Relaxed point defects in ZrPtZn5 (P4/mmm)

Each is one defect in a periodic cell, named by the atoms that it adds and removes. Nearby atoms may have rearranged, and its site needn't be the most stable one. Unless it was free, the lattice is the bulk crystal's, which may come from another functional.

One Pt vacancy (Pt7Zn40Zr8), relaxed in r2SCAN:
55
Lattice="0 8.5863 -6.3233 8.5863 0 -6.3233 0 -8.5863 -6.3233" pbc="T T T"
Zn 6.604 0 -17.147
Pt 4.434 0 -15.808
Zn 6.604 0 -14.469
Zn 6.454 -2.132 -12.625
Zr 4.293 0 -12.647
Zn 6.454 2.132 -12.625
Zn 4.322 -6.441 -10.842
Zn 2.145 -4.265 -10.842
Zn 6.441 -4.322 -10.842
Zn 4.265 -2.145 -10.842
Zn 0 -1.982 -10.824
Zn 1.982 0 -10.824
Zn 6.38 0 -10.788
Zn 0 1.982 -10.824
Zn 4.265 2.145 -10.842
Zn 2.145 4.265 -10.842
Zn 6.441 4.322 -10.842
Zn 4.322 6.441 -10.842
Pt 4.293 -4.293 -9.485
Pt 0 -4.152 -9.485
Pt 4.152 0 -9.485
Pt 0 4.152 -9.485
Pt 4.293 4.293 -9.485
Zn 6.38 0 -8.182
Zn 4.322 -6.441 -8.128
Zn 2.145 -4.265 -8.128
Zn 6.441 -4.322 -8.128
Zn 4.265 -2.145 -8.128
Zn 0 -1.982 -8.146
Zn 1.982 0 -8.146
Zn 0 1.982 -8.146
Zn 4.265 2.145 -8.128
Zn 2.145 4.265 -8.128
Zn 6.441 4.322 -8.128
Zn 4.322 6.441 -8.128
Zn 2.132 -6.454 -6.345
Zr 0 -4.293 -6.323
Zr 4.293 -4.293 -6.323
Zn 2.132 -2.132 -6.302
Zn 6.454 -2.132 -6.345
Zr 4.293 0 -6.323
Zn 2.132 2.132 -6.302
Zn 6.454 2.132 -6.345
Zr 0 4.293 -6.323
Zr 4.293 4.293 -6.323
Zn 2.132 6.454 -6.345
Zr 0 0 -6.192
Zn 0 -2.207 -4.465
Zn 2.207 0 -4.465
Zn 0 2.207 -4.465
Pt 0 0 -3.162
Zn 0 -2.207 -1.859
Zn 2.207 0 -1.859
Zn 0 2.207 -1.859
Zr 0 0 -0.131

One Zn vacancy (Pt8Zn39Zr8), relaxed in r2SCAN:
55
Lattice="0 8.5863 -6.3233 8.5863 0 -6.3233 0 -8.5863 -6.3233" pbc="T T T"
Zn 6.401 0.062 -17.195
Zn 6.469 0.025 -14.511
Zn 6.443 -2.137 -12.674
Zr 4.328 -0.005 -12.679
Zn 6.455 2.147 -12.675
Zr 0 0.057 -12.59
Zn 4.269 -6.44 -10.871
Zn 6.401 -4.356 -10.871
Zn 0 -2.191 -10.898
Zn 4.293 -2.147 -10.864
Zn 2.185 0.062 -10.871
Zn 4.317 2.147 -10.871
Zn 2.185 4.231 -10.871
Zn 4.293 6.44 -10.864
Zn 2.129 -4.294 -10.848
Zn 6.457 0.001 -10.848
Zn 6.457 4.293 -10.848
Pt 0 -0.031 -9.611
Pt 0 -4.286 -9.46
Pt 4.276 -4.294 -9.496
Pt 4.31 0.001 -9.496
Pt 4.31 4.292 -9.496
Zn 0 2.147 -8.328
Zn 6.469 -4.318 -8.188
Zn 2.117 0.025 -8.188
Zn 2.117 4.268 -8.188
Zn 4.316 -6.44 -8.142
Zn 2.14 -4.266 -8.11
Zn 0 -2.126 -8.125
Zn 4.293 -2.147 -8.149
Zn 6.446 -0.027 -8.11
Zn 4.27 2.147 -8.142
Zn 6.446 4.321 -8.11
Zn 4.293 6.44 -8.149
Zn 2.16 -6.44 -6.353
Zr 4.328 -4.289 -6.356
Zn 6.443 -2.156 -6.351
Zn 2.143 -2.137 -6.351
Zr 4.258 -0.005 -6.356
Zr 0 0.063 -6.351
Zn 2.131 2.147 -6.351
Zn 6.426 2.147 -6.353
Zr 0 4.23 -6.351
Zr 4.258 4.298 -6.356
Zn 2.143 6.43 -6.351
Zr 0 -4.35 -6.267
Zn 0 -2.103 -4.575
Zn 2.129 0.001 -4.524
Zn 0 2.147 -4.486
Pt 0 -4.262 -3.287
Pt 4.276 0.001 -3.173
Pt 0 -0.007 -3.136
Zn 0 -2.167 -1.802
Zn 2.14 -0.027 -1.787
Zn 0 2.147 -1.767

One interstitial H atom (HPt6Zn30Zr6), relaxed in r2SCAN with the lattice free:
43
Lattice="4.2961 0 6.3685 4.2961 0 -6.3685 8.5923 12.8142 0.0001" pbc="T T T"
Zn 6.447 4.296 -4.522
Zn 8.598 6.411 -4.522
Zn 10.73 8.527 -4.534
Pt 8.6 4.264 -3.176
Pt 12.896 12.79 -3.172
Pt 8.598 8.527 -3.13
Zn 8.215 2.12 -1.952
Zn 4.36 2.12 -1.801
Zn 6.441 4.308 -1.8
Zn 8.589 6.369 -1.771
Zn 10.76 8.527 -1.816
Zn 12.894 10.642 -1.826
Zn 8.589 10.684 -1.771
Zn 15.033 12.745 -1.8
Zn 10.743 12.757 -1.826
Zr 8.598 0.079 0.01
Zn 2.347 2.12 0.01
Zn 6.345 2.12 0.01
H 9.17 2.12 0.01
Zr 8.598 4.16 0.01
Zr 4.276 4.289 0.01
Zn 6.444 6.394 0.01
Zn 10.742 6.4 0.01
Zr 8.598 8.527 0.01
Zr 12.893 8.527 0.01
Zn 10.742 10.653 0.01
Zn 15.037 10.659 0.01
Zr 12.869 12.764 0.01
Zn 4.36 2.12 1.821
Zn 6.441 4.308 1.821
Zn 8.589 6.369 1.792
Zn 10.76 8.527 1.837
Zn 12.894 10.642 1.847
Zn 8.589 10.684 1.792
Zn 15.033 12.745 1.821
Zn 10.743 12.757 1.847
Zn 8.215 2.12 1.973
Pt 8.6 4.264 3.197
Pt 8.598 8.527 3.15
Pt 12.896 12.79 3.192
Zn 6.447 4.296 4.543
Zn 8.598 6.411 4.542
Zn 10.73 8.527 4.555

One Zr vacancy (Pt8Zn40Zr7), relaxed in r2SCAN:
55
Lattice="0 8.5863 -6.3233 8.5863 0 -6.3233 0 -8.5863 -6.3233" pbc="T T T"
Zn 6.569 0 -17.284
Zn 6.419 0 -14.459
Zn 6.431 -2.156 -12.647
Zr 4.285 0 -12.647
Zn 6.431 2.156 -12.647
Zn 0 -2.018 -10.961
Zn 2.018 0 -10.961
Zn 0 2.018 -10.961
Zn 4.31 -6.446 -10.839
Zn 2.141 -4.276 -10.839
Zn 6.446 -4.31 -10.839
Zn 4.276 -2.141 -10.839
Zn 6.419 0 -10.834
Zn 4.276 2.141 -10.839
Zn 2.141 4.276 -10.839
Zn 6.446 4.31 -10.839
Zn 4.31 6.446 -10.839
Pt 4.293 -4.293 -9.485
Pt 4.293 0 -9.485
Pt 4.293 4.293 -9.485
Pt 0 0 -9.419
Zn 4.276 -6.446 -8.131
Zn 2.141 -4.31 -8.131
Zn 6.446 -4.276 -8.131
Zn 0 -2.167 -8.136
Zn 4.31 -2.141 -8.131
Zn 2.167 0 -8.136
Zn 4.31 2.141 -8.131
Zn 0 2.167 -8.136
Zn 2.141 4.31 -8.131
Zn 6.446 4.276 -8.131
Zn 4.276 6.446 -8.131
Zn 6.569 0 -8.009
Zn 2.164 -6.423 -6.323
Zr 0 -4.301 -6.323
Zr 4.293 -4.293 -6.323
Zn 2.156 -2.156 -6.323
Zn 6.423 -2.164 -6.323
Zr 0 0 -6.323
Zr 4.301 0 -6.323
Zn 2.156 2.156 -6.323
Zn 6.423 2.164 -6.323
Zr 0 4.301 -6.323
Zr 4.293 4.293 -6.323
Zn 2.164 6.423 -6.323
Zn 0 -2.167 -4.511
Zn 2.167 0 -4.511
Zn 0 2.167 -4.511
Pt 0 -4.293 -3.162
Pt 0 0 -3.227
Pt 4.293 0 -3.162
Pt 0 4.293 -3.162
Zn 0 -2.018 -1.686
Zn 2.018 0 -1.686
Zn 0 2.018 -1.686
